Relaxed structures from a DFT study of CO adsorbed on bare rutile TiO2(110)

They can include metastable forms and reference structures, such as a clean host or a free molecule. Learned potentials proposed many of the starting structures, and made any amorphous part.

A slab (CH12O79Ti36), relaxed in r2SCAN+rVV10 with the first 54 atoms held:
128
Lattice="10.9719 0 0 3.3121 10.4601 0 0 0 27" pbc="T T F"
H 0.693 0.504 5
H 3.074 2.247 5
H 5.455 3.991 5
H 7.835 5.734 5
H 10.216 7.477 5
H 12.597 9.221 5
H 6.201 1.511 5.433
O 2.484 1.582 5.391
O 4.865 3.325 5.391
H 8.581 3.255 5.433
H 10.962 4.998 5.433
O 7.245 5.068 5.391
H 2.371 6.741 5.433
O 9.626 6.812 5.391
H 4.751 8.485 5.433
O 12.007 8.555 5.391
H 7.132 10.228 5.433
O 3.415 10.299 5.391
O 6.676 0.872 6.001
O 9.057 2.615 6.001
O 11.438 4.358 6.001
O 2.846 6.102 6.001
O 5.227 7.845 6.001
O 7.608 9.588 6.001
Ti 0 0 7.27
Ti 5.486 0 7.27
O 9.032 0.152 7.27
O 4.321 1.591 7.27
Ti 2.381 1.743 7.27
Ti 7.867 1.743 7.27
O 11.413 1.895 7.27
O 6.701 3.335 7.27
Ti 4.761 3.487 7.27
Ti 10.247 3.487 7.27
O 2.821 3.639 7.27
O 9.082 5.078 7.27
Ti 1.656 5.23 7.27
Ti 7.142 5.23 7.27
O 5.202 5.382 7.27
O 11.463 6.821 7.27
Ti 4.037 6.973 7.27
Ti 9.523 6.973 7.27
O 7.583 7.125 7.27
O 2.871 8.565 7.27
Ti 6.417 8.717 7.27
Ti 11.903 8.717 7.27
O 9.963 8.869 7.27
O 5.252 10.308 7.27
O 6.676 0.872 8.538
O 9.057 2.615 8.538
O 11.438 4.358 8.538
O 2.846 6.102 8.538
O 5.227 7.845 8.538
O 7.608 9.588 8.538
O 2.394 1.725 9.308
O 4.784 3.476 9.304
O 7.163 5.218 9.308
O 9.541 6.96 9.304
O 11.932 8.71 9.307
O 3.333 10.447 9.313
Ti 3.602 2.574 10.45
Ti 10.76 7.814 10.45
Ti 1.217 0.824 10.492
O 2.433 4.179 10.548
Ti 5.99 4.32 10.468
Ti 8.373 6.066 10.468
O 9.576 9.41 10.548
Ti 13.146 9.562 10.492
O 8.643 0.694 10.557
O 4.74 1.029 10.56
O 11.023 2.437 10.557
O 7.119 2.773 10.562
O 9.501 4.517 10.562
O 4.814 5.921 10.55
O 11.883 6.26 10.56
O 7.196 7.665 10.55
O 3.292 8.001 10.568
O 5.673 9.745 10.568
Ti 6.706 0.839 10.684
Ti 9.088 2.583 10.686
Ti 11.469 4.327 10.684
Ti 2.877 6.069 10.684
Ti 5.26 7.81 10.685
Ti 7.64 9.556 10.683
O 2.403 1.743 11.836
O 4.776 3.48 11.843
O 7.157 5.223 11.847
O 9.537 6.966 11.843
O 11.909 8.705 11.836
O 3.328 10.452 11.863
O 6.693 0.856 12.529
O 9.071 2.606 12.529
O 11.457 4.345 12.529
O 2.869 6.078 12.529
O 5.255 7.817 12.529
O 7.634 9.567 12.529
Ti 2.404 1.736 13.625
Ti 4.779 3.475 13.635
Ti 7.16 5.218 13.641
Ti 9.54 6.962 13.635
Ti 11.915 8.7 13.625
Ti 3.33 10.448 13.711
O 9.061 0.09 13.941
O 11.474 1.857 13.941
O 2.846 8.574 13.93
O 5.262 10.343 13.93
O 4.315 1.622 13.957
Ti 7.879 1.734 14.009
O 6.693 3.363 13.965
Ti 10.263 3.48 14.009
O 2.875 3.589 13.966
O 9.069 5.103 13.965
Ti 1.674 5.217 14.014
O 5.253 5.33 13.974
O 11.446 6.844 13.957
Ti 4.056 6.954 14.009
O 7.628 7.07 13.974
Ti 6.441 8.7 14.009
O 10.006 8.811 13.966
Ti 8.816 10.447 14.014
O 6.696 0.858 15.077
O 9.092 2.578 15.077
O 11.456 4.343 15.077
O 2.861 6.095 15.077
O 5.224 7.861 15.076
O 7.621 9.58 15.077
C 3.346 10.431 16.125
O 3.361 10.421 17.245

A slab (CH12O79Ti36), relaxed in r2SCAN+rVV10 with the first 54 atoms held:
128
Lattice="10.9719 0 0 3.3121 10.4601 0 0 0 27" pbc="T T F"
H 0.693 0.504 5
H 3.074 2.247 5
H 5.455 3.991 5
H 7.835 5.734 5
H 10.216 7.477 5
H 12.597 9.221 5
H 6.201 1.511 5.433
O 2.484 1.582 5.391
O 4.865 3.325 5.391
H 8.581 3.255 5.433
H 10.962 4.998 5.433
O 7.245 5.068 5.391
H 2.371 6.741 5.433
O 9.626 6.812 5.391
H 4.751 8.485 5.433
O 12.007 8.555 5.391
H 7.132 10.228 5.433
O 3.415 10.299 5.391
O 6.676 0.872 6.001
O 9.057 2.615 6.001
O 11.438 4.358 6.001
O 2.846 6.102 6.001
O 5.227 7.845 6.001
O 7.608 9.588 6.001
Ti 0 0 7.27
Ti 5.486 0 7.27
O 9.032 0.152 7.27
O 4.321 1.591 7.27
Ti 2.381 1.743 7.27
Ti 7.867 1.743 7.27
O 11.413 1.895 7.27
O 6.701 3.335 7.27
Ti 4.761 3.487 7.27
Ti 10.247 3.487 7.27
O 2.821 3.639 7.27
O 9.082 5.078 7.27
Ti 1.656 5.23 7.27
Ti 7.142 5.23 7.27
O 5.202 5.382 7.27
O 11.463 6.821 7.27
Ti 4.037 6.973 7.27
Ti 9.523 6.973 7.27
O 7.583 7.125 7.27
O 2.871 8.565 7.27
Ti 6.417 8.717 7.27
Ti 11.903 8.717 7.27
O 9.963 8.869 7.27
O 5.252 10.308 7.27
O 6.676 0.872 8.538
O 9.057 2.615 8.538
O 11.438 4.358 8.538
O 2.846 6.102 8.538
O 5.227 7.845 8.538
O 7.608 9.588 8.538
O 2.4 1.73 9.306
O 4.786 3.478 9.308
O 7.162 5.218 9.313
O 9.539 6.958 9.308
O 11.925 8.706 9.306
O 3.332 10.448 9.308
Ti 1.23 0.836 10.469
Ti 3.613 2.581 10.46
Ti 5.995 4.326 10.48
Ti 8.366 6.062 10.48
Ti 10.749 7.807 10.46
Ti 13.132 9.552 10.469
O 8.644 0.692 10.552
O 4.74 1.03 10.561
O 11.025 2.436 10.552
O 7.121 2.773 10.567
O 2.433 4.179 10.55
O 9.501 4.516 10.567
O 4.814 5.923 10.556
O 11.881 6.26 10.561
O 7.194 7.666 10.557
O 3.29 8.004 10.562
O 9.575 9.409 10.55
O 5.671 9.747 10.562
Ti 6.707 0.839 10.686
Ti 9.088 2.583 10.687
Ti 11.469 4.326 10.686
Ti 2.877 6.07 10.686
Ti 5.257 7.814 10.687
Ti 7.638 9.557 10.686
O 2.396 1.737 11.844
O 4.771 3.476 11.839
O 9.543 6.971 11.839
O 11.918 8.71 11.844
O 3.327 10.453 11.846
O 7.157 5.222 11.861
O 6.697 0.85 12.529
O 9.081 2.592 12.529
O 11.462 4.339 12.529
O 2.862 6.087 12.529
O 5.242 7.835 12.529
O 7.627 9.576 12.529
Ti 2.398 1.732 13.638
Ti 4.777 3.474 13.632
Ti 9.542 6.963 13.632
Ti 11.92 8.706 13.638
Ti 3.329 10.45 13.641
Ti 7.159 5.22 13.674
O 6.682 3.353 13.939
O 9.082 5.111 13.939
O 5.237 5.325 13.944
O 7.638 7.083 13.945
O 9.081 0.1 13.97
O 4.306 1.617 13.958
Ti 7.885 1.73 14.013
O 11.459 1.842 13.97
Ti 10.267 3.475 14.013
O 2.866 3.584 13.966
Ti 1.674 5.218 14.015
O 11.455 6.852 13.958
Ti 4.053 6.963 14.012
O 2.861 8.594 13.963
Ti 6.435 8.708 14.012
O 10.014 8.818 13.966
O 5.239 10.335 13.962
Ti 8.816 10.448 14.015
O 6.691 0.865 15.078
O 9.063 2.619 15.078
O 11.451 4.35 15.078
O 2.866 6.089 15.078
O 5.255 7.819 15.077
O 7.626 9.574 15.078
O 7.15 5.231 16.18
C 7.118 5.274 17.308

A slab (CH12O79Ti36), relaxed in r2SCAN+rVV10 with the first 54 atoms held:
128
Lattice="10.9719 0 0 3.3121 10.4601 0 0 0 27" pbc="T T F"
H 0.693 0.504 5
H 3.074 2.247 5
H 5.455 3.991 5
H 7.835 5.734 5
H 10.216 7.477 5
H 12.597 9.221 5
H 6.201 1.511 5.433
O 2.484 1.582 5.391
O 4.865 3.325 5.391
H 8.581 3.255 5.433
H 10.962 4.998 5.433
O 7.245 5.068 5.391
H 2.371 6.741 5.433
O 9.626 6.812 5.391
H 4.751 8.485 5.433
O 12.007 8.555 5.391
H 7.132 10.228 5.433
O 3.415 10.299 5.391
O 6.676 0.872 6.001
O 9.057 2.615 6.001
O 11.438 4.358 6.001
O 2.846 6.102 6.001
O 5.227 7.845 6.001
O 7.608 9.588 6.001
Ti 0 0 7.27
Ti 5.486 0 7.27
O 9.032 0.152 7.27
O 4.321 1.591 7.27
Ti 2.381 1.743 7.27
Ti 7.867 1.743 7.27
O 11.413 1.895 7.27
O 6.701 3.335 7.27
Ti 4.761 3.487 7.27
Ti 10.247 3.487 7.27
O 2.821 3.639 7.27
O 9.082 5.078 7.27
Ti 1.656 5.23 7.27
Ti 7.142 5.23 7.27
O 5.202 5.382 7.27
O 11.463 6.821 7.27
Ti 4.037 6.973 7.27
Ti 9.523 6.973 7.27
O 7.583 7.125 7.27
O 2.871 8.565 7.27
Ti 6.417 8.717 7.27
Ti 11.903 8.717 7.27
O 9.963 8.869 7.27
O 5.252 10.308 7.27
O 6.676 0.872 8.538
O 9.057 2.615 8.538
O 11.438 4.358 8.538
O 2.846 6.102 8.538
O 5.227 7.845 8.538
O 7.608 9.588 8.538
O 2.402 1.728 9.316
O 4.783 3.473 9.317
O 7.158 5.221 9.318
O 9.54 6.965 9.317
O 11.921 8.708 9.318
O 3.333 10.446 9.317
O 8.633 0.697 10.548
Ti 1.201 0.871 10.473
Ti 6.701 0.872 10.486
Ti 3.584 2.615 10.472
Ti 5.969 4.351 10.482
O 4.812 5.934 10.549
Ti 8.353 6.088 10.474
Ti 5.227 7.827 10.486
Ti 10.735 7.832 10.475
Ti 13.11 9.581 10.481
O 4.744 1.02 10.578
O 11.016 2.44 10.571
O 7.119 2.764 10.556
O 2.431 4.188 10.57
O 9.501 4.511 10.579
O 11.886 6.258 10.58
O 7.187 7.679 10.57
O 3.299 8.001 10.556
O 9.565 9.42 10.57
Ti 7.619 9.581 10.642
O 5.679 9.739 10.579
Ti 9.074 2.61 10.694
Ti 11.45 4.35 10.657
Ti 2.855 6.09 10.694
O 2.396 1.735 11.861
O 4.779 3.473 11.874
O 7.152 5.223 11.871
O 9.534 6.969 11.863
O 11.919 8.714 11.871
O 3.331 10.447 11.874
O 6.744 0.9 12.512
O 5.189 7.797 12.513
O 9.069 2.604 12.577
O 11.453 4.348 12.565
O 2.862 6.094 12.576
O 7.621 9.581 12.641
Ti 2.395 1.736 13.642
Ti 9.522 6.986 13.646
Ti 5.684 0.115 13.696
Ti 4.78 3.476 13.662
Ti 7.156 5.216 13.659
Ti 6.257 8.57 13.697
Ti 11.923 8.708 13.659
Ti 3.328 10.447 13.662
O 9.09 0.113 13.998
O 4.315 1.57 13.999
O 11.468 1.834 13.997
O 6.7 3.372 13.995
Ti 10.281 3.5 14.015
O 2.874 3.575 13.997
O 9.058 5.131 13.998
Ti 12.616 5.209 14.015
O 5.232 5.322 13.998
O 11.43 6.867 13.998
O 7.605 7.123 13.97
O 2.847 8.585 13.995
O 9.97 8.854 13.97
O 5.285 10.314 13.999
Ti 7.949 1.781 14.067
Ti 3.986 6.913 14.066
O 6.671 0.855 15.032
O 5.254 7.852 15.033
O 9.101 2.631 15.137
O 11.452 4.35 15.108
O 2.828 6.071 15.137
O 7.619 9.586 15.596
C 7.058 10.36 16.277
O 3.199 0.652 16.952

A slab (CH12O79Ti36, net moment 2 μB), relaxed in r2SCAN+rVV10 with the first 54 atoms held:
128
Lattice="10.9719 0 0 3.3121 10.4601 0 0 0 27" pbc="T T F"
H 0.693 0.504 5
H 3.074 2.247 5
H 5.455 3.991 5
H 7.835 5.734 5
H 10.216 7.477 5
H 12.597 9.221 5
H 6.201 1.511 5.433
O 2.484 1.582 5.391
O 4.865 3.325 5.391
H 8.581 3.255 5.433
H 10.962 4.998 5.433
O 7.245 5.068 5.391
H 2.371 6.741 5.433
O 9.626 6.812 5.391
H 4.751 8.485 5.433
O 12.007 8.555 5.391
H 7.132 10.228 5.433
O 3.415 10.299 5.391
O 6.676 0.872 6.001
O 9.057 2.615 6.001
O 11.438 4.358 6.001
O 2.846 6.102 6.001
O 5.227 7.845 6.001
O 7.608 9.588 6.001
Ti 0 0 7.27
Ti 5.486 0 7.27
O 9.032 0.152 7.27
O 4.321 1.591 7.27
Ti 2.381 1.743 7.27
Ti 7.867 1.743 7.27
O 11.413 1.895 7.27
O 6.701 3.335 7.27
Ti 4.761 3.487 7.27
Ti 10.247 3.487 7.27
O 2.821 3.639 7.27
O 9.082 5.078 7.27
Ti 1.656 5.23 7.27
Ti 7.142 5.23 7.27
O 5.202 5.382 7.27
O 11.463 6.821 7.27
Ti 4.037 6.973 7.27
Ti 9.523 6.973 7.27
O 7.583 7.125 7.27
O 2.871 8.565 7.27
Ti 6.417 8.717 7.27
Ti 11.903 8.717 7.27
O 9.963 8.869 7.27
O 5.252 10.308 7.27
O 6.676 0.872 8.538
O 9.057 2.615 8.538
O 11.438 4.358 8.538
O 2.846 6.102 8.538
O 5.227 7.845 8.538
O 7.608 9.588 8.538
O 2.401 1.731 9.312
O 4.782 3.475 9.316
O 7.156 5.224 9.316
O 9.539 6.966 9.312
O 11.92 8.712 9.316
O 3.332 10.446 9.316
O 8.635 0.697 10.549
Ti 1.202 0.872 10.473
Ti 6.7 0.871 10.488
Ti 3.583 2.616 10.473
Ti 5.97 4.35 10.482
O 4.812 5.932 10.55
Ti 8.355 6.087 10.474
Ti 5.229 7.829 10.488
Ti 10.736 7.83 10.474
Ti 13.111 9.581 10.482
O 4.742 1.023 10.578
O 11.018 2.439 10.569
O 7.117 2.769 10.557
O 2.431 4.186 10.569
O 9.499 4.515 10.578
O 11.883 6.261 10.578
O 7.188 7.678 10.571
O 3.295 8.004 10.557
O 9.565 9.419 10.57
Ti 7.62 9.581 10.646
O 5.676 9.742 10.578
Ti 9.073 2.608 10.697
Ti 11.45 4.35 10.662
Ti 2.857 6.091 10.696
O 2.397 1.734 11.857
O 4.777 3.472 11.871
O 7.153 5.228 11.868
O 9.534 6.972 11.859
O 11.915 8.714 11.868
O 3.333 10.45 11.871
O 6.741 0.9 12.508
O 5.191 7.799 12.508
O 9.069 2.606 12.573
O 11.452 4.349 12.562
O 2.861 6.094 12.574
O 7.62 9.582 12.637
Ti 2.391 1.741 13.642
Ti 9.526 6.98 13.646
Ti 5.683 0.116 13.698
Ti 4.78 3.468 13.662
Ti 7.154 5.227 13.659
Ti 6.258 8.571 13.698
Ti 11.914 8.713 13.659
Ti 3.336 10.445 13.662
O 9.093 0.115 13.996
O 4.313 1.567 14.003
O 11.464 1.835 13.999
O 6.701 3.377 13.993
Ti 10.28 3.499 14.018
O 2.875 3.58 13.999
O 9.056 5.127 13.999
Ti 12.617 5.21 14.018
O 5.23 5.32 13.996
O 11.434 6.869 13.999
O 7.607 7.128 13.974
O 2.843 8.586 13.993
O 9.964 8.855 13.974
O 5.288 10.316 14.003
Ti 7.948 1.782 14.064
Ti 3.986 6.916 14.064
O 6.673 0.858 15.031
O 5.252 7.851 15.031
O 9.099 2.631 15.136
O 11.451 4.351 15.108
O 2.829 6.074 15.136
O 7.617 9.588 15.598
C 7.053 10.359 16.279
O 3.193 0.649 16.955
